Relaxed structures: Fm-3m ScSb(100) on Pm-3m Sr3BiN(110)

9 cells of ScSb(100) on 4 of Sr3BiN(110), with [01-2] along [1-12]; the film is strained by +2.4% and −3.4% in the plane and +0.5% along its normal. The learned potential PET-MAD placed the film on the substrate, for up to three pairs of terminations. DFT then relaxed up to 6 Å on each side of the interface, with the rest of the substrate held and the rest of the film rigid, and the same atoms of each slab alone.

The interface (24 Bi, 24 N, 36 Sb, 36 Sc and 72 Sr atoms), relaxed in r2SCAN+rVV10:
192
Lattice="10.4183 7.3668 0 -10.4183 7.3668 0 0 0 46.08" pbc="T T F"
Sr -2.604 2.093 6.502
Sr 2.605 2.093 6.502
Sr -2.605 9.46 6.502
Sr 2.605 9.46 6.502
Sr -5.206 7.148 7.826
Sr 0.003 7.148 7.826
Sr 5.212 7.148 7.826
Sr 0.003 14.515 7.826
N -7.817 7.582 7.895
N -2.608 7.582 7.895
N 2.601 7.582 7.895
N 7.811 7.582 7.895
Bi 0.001 3.574 8.034
Bi -5.208 10.941 8.034
Bi 0.001 10.941 8.034
Bi 5.21 10.941 8.034
Sr -2.602 5.397 9.562
Sr 2.607 5.397 9.562
Sr -2.602 12.764 9.562
Sr 2.607 12.764 9.562
Sr -7.813 9.079 9.911
Sr -2.604 9.079 9.911
Sr 2.605 9.079 9.911
Sr 7.814 9.079 9.911
Bi 0 0 11.589
Sr -5.209 3.683 11.589
N -2.605 3.683 11.589
Sr 0 3.683 11.589
N 2.605 3.683 11.589
Sr 5.209 3.683 11.589
Bi -5.209 7.367 11.589
Bi 0 7.367 11.589
Bi 5.209 7.367 11.589
N -2.605 11.05 11.589
Sr 0 11.05 11.589
N 2.605 11.05 11.589
Sr -2.605 1.842 13.43
Sr 2.605 1.842 13.43
Sr -7.814 5.525 13.43
Sr -2.605 5.525 13.43
Sr 2.605 5.525 13.43
Sr 7.814 5.525 13.43
Sr -2.605 9.209 13.43
Sr 2.605 9.209 13.43
Sr 0 0 15.272
Bi -5.209 3.683 15.272
Bi 0 3.683 15.272
Bi 5.209 3.683 15.272
N -7.814 7.367 15.272
Sr -5.209 7.367 15.272
N -2.605 7.367 15.272
Sr 0 7.367 15.272
N 2.605 7.367 15.272
Sr 5.209 7.367 15.272
N 7.814 7.367 15.272
Bi 0 11.05 15.272
Sr -2.605 1.842 17.114
Sr 2.605 1.842 17.114
Sr -7.814 5.525 17.114
Sr -2.605 5.525 17.114
Sr 2.605 5.525 17.114
Sr 7.814 5.525 17.114
Sr -2.605 9.209 17.114
Sr 2.605 9.209 17.114
Bi 0 0 18.955
Sr -5.209 3.683 18.955
N -2.605 3.683 18.955
Sr 0 3.683 18.955
N 2.605 3.683 18.955
Sr 5.209 3.683 18.955
Bi -5.209 7.367 18.955
Bi 0 7.367 18.955
Bi 5.209 7.367 18.955
N -2.605 11.05 18.955
Sr 0 11.05 18.955
N 2.605 11.05 18.955
Sr -2.605 1.842 20.797
Sr 2.605 1.842 20.797
Sr -7.814 5.525 20.797
Sr -2.605 5.525 20.797
Sr 2.605 5.525 20.797
Sr 7.814 5.525 20.797
Sr -2.605 9.209 20.797
Sr 2.605 9.209 20.797
Bi -0.003 3.638 22.565
N -7.817 7.36 22.58
Sr -5.211 7.394 22.645
N -2.607 7.354 22.574
Sr -0.007 7.386 22.642
N 2.603 7.357 22.581
N 7.811 7.363 22.587
Bi -5.206 11.008 22.565
Bi -0.001 11.006 22.56
Bi 5.203 11.002 22.562
Sr 0.001 0.041 22.658
Sr 5.205 7.397 22.656
Sr -2.627 5.345 24.32
Sr 2.605 5.346 24.316
Sr -2.588 12.727 24.33
Sr 2.592 12.725 24.334
Sr -7.803 9.123 24.697
Sr -2.608 9.133 24.686
Sr 2.575 9.136 24.686
Sr 7.801 9.126 24.701
Bi -5.2 7.26 26.097
Bi -0.008 7.25 26.081
Bi 5.189 7.277 26.127
Bi -0.003 14.652 26.138
N -2.629 3.835 26.305
N 2.622 3.845 26.293
N -2.59 11.227 26.284
N 2.578 11.219 26.295
Sr -0.002 3.398 26.729
Sr -5.214 10.783 26.748
Sr -0.038 10.772 26.786
Sr 5.169 10.75 26.761
Sr -2.596 5.895 27.614
Sr 2.572 5.914 27.617
Sr -7.832 5.911 27.668
Sr 7.744 5.92 27.675
Sb 0.038 3.627 30.317
Sb 5.803 4.402 30.309
Sb -6.918 8.44 30.401
Sb -1.121 9.313 30.39
Sb 4.67 10.182 30.373
Sb 8.141 7.651 30.525
Sb 1.15 12.561 30.528
Sc 0.591 0.72 30.687
Sc -2.845 3.156 30.732
Sb -3.44 6.033 30.674
Sb 2.369 6.859 30.655
Sc 5.244 7.307 30.698
Sc -4.029 8.894 30.737
Sc 2.93 3.913 30.792
Sc -0.511 6.491 30.818
Sc 1.781 9.723 30.758
Sc -6.312 5.631 30.921
Sc -1.714 12.117 30.911
Sc 0.03 3.575 33.486
Sc 5.807 4.396 33.492
Sc 8.134 7.677 33.518
Sc -6.924 8.489 33.494
Sc -1.127 9.307 33.499
Sc 4.669 10.125 33.496
Sc 1.185 12.582 33.535
Sb 0.606 0.719 33.564
Sb -2.855 3.166 33.587
Sb 2.923 3.978 33.608
Sc -3.427 6.035 33.579
Sb -0.535 6.443 33.63
Sc 2.363 6.855 33.567
Sb 5.249 7.264 33.571
Sb -4.025 8.909 33.587
Sb 1.773 9.721 33.601
Sb -6.337 5.622 33.678
Sb -1.718 12.168 33.668
Sc 0.614 0.71 36.546
Sc -2.858 3.166 36.546
Sb 0.034 3.578 36.452
Sc 2.93 3.984 36.546
Sb 5.822 4.396 36.452
Sc -6.331 5.622 36.546
Sb -3.438 6.033 36.452
Sc -0.543 6.44 36.546
Sb 2.349 6.852 36.452
Sc 5.245 7.259 36.546
Sb 8.137 7.67 36.452
Sb -6.911 8.489 36.452
Sc -4.016 8.896 36.546
Sb -1.123 9.307 36.452
Sc 1.772 9.714 36.546
Sb 4.665 10.126 36.452
Sc -1.701 12.17 36.546
Sb 1.192 12.582 36.452
Sc 0.034 3.582 39.28
Sc 5.822 4.401 39.28
Sc -3.439 6.038 39.28
Sc 2.349 6.856 39.28
Sc 8.137 7.675 39.28
Sc -6.911 8.493 39.28
Sc -1.123 9.312 39.28
Sc 4.665 10.13 39.28
Sc 1.192 12.586 39.28
Sb 0.614 0.716 39.589
Sb -2.858 3.172 39.589
Sb 2.929 3.99 39.589
Sb -6.331 5.627 39.589
Sb -0.543 6.446 39.589
Sb 5.245 7.264 39.589
Sb -4.016 8.902 39.589
Sb 1.772 9.72 39.589
Sb -1.701 12.176 39.589

The strained slab of Fm-3m ScSb(100) alone (36 Sb and 36 Sc atoms), relaxed in r2SCAN+rVV10:
72
Lattice="10.4183 7.3668 0 -10.4183 7.3668 0 0 0 22.4" pbc="T T F"
Sb 0.034 3.588 6.667
Sb 5.822 4.407 6.667
Sb -3.438 6.044 6.667
Sb 2.349 6.862 6.667
Sb 8.137 7.681 6.667
Sb -6.911 8.499 6.667
Sb -1.123 9.318 6.667
Sb 4.665 10.136 6.667
Sb 1.192 12.592 6.667
Sc 0.613 0.723 6.951
Sc -2.86 3.179 6.951
Sc 2.928 3.997 6.951
Sc -6.333 5.634 6.951
Sc -0.545 6.453 6.951
Sc 5.243 7.271 6.951
Sc -4.018 8.908 6.951
Sc 1.77 9.727 6.951
Sc -1.702 12.183 6.951
Sc 0.034 3.585 9.672
Sc 5.821 4.403 9.672
Sc -3.439 6.04 9.672
Sc 2.349 6.859 9.672
Sc 8.137 7.677 9.672
Sc -6.912 8.496 9.672
Sc -1.124 9.314 9.672
Sc 4.664 10.133 9.672
Sc 1.191 12.588 9.672
Sb 0.612 0.72 9.8
Sb -2.86 3.175 9.8
Sb 2.928 3.994 9.8
Sb -6.333 5.631 9.8
Sb -0.545 6.449 9.8
Sb 5.243 7.268 9.8
Sb -4.018 8.905 9.8
Sb 1.77 9.724 9.8
Sb -1.703 12.179 9.8
Sb 0.031 3.578 12.631
Sb 5.819 4.396 12.631
Sb -3.441 6.033 12.631
Sb 2.346 6.852 12.631
Sb 8.134 7.67 12.631
Sb -6.914 8.489 12.631
Sb -1.126 9.307 12.631
Sb 4.662 10.126 12.631
Sb 1.189 12.582 12.631
Sc 0.611 0.71 12.725
Sc -2.861 3.166 12.725
Sc 2.927 3.985 12.725
Sc -6.334 5.622 12.725
Sc -0.546 6.44 12.725
Sc 5.242 7.259 12.725
Sc -4.019 8.896 12.725
Sc 1.769 9.714 12.725
Sc -1.704 12.17 12.725
Sc 0.031 3.582 15.459
Sc 5.819 4.401 15.459
Sc -3.442 6.038 15.459
Sc 2.346 6.856 15.459
Sc 8.134 7.675 15.459
Sc -6.914 8.493 15.459
Sc -1.126 9.312 15.459
Sc 4.662 10.131 15.459
Sc 1.189 12.586 15.459
Sb 0.611 0.716 15.768
Sb -2.861 3.172 15.768
Sb 2.927 3.991 15.768
Sb -6.334 5.628 15.768
Sb -0.546 6.446 15.768
Sb 5.242 7.265 15.768
Sb -4.019 8.902 15.768
Sb 1.769 9.72 15.768
Sb -1.704 12.176 15.768
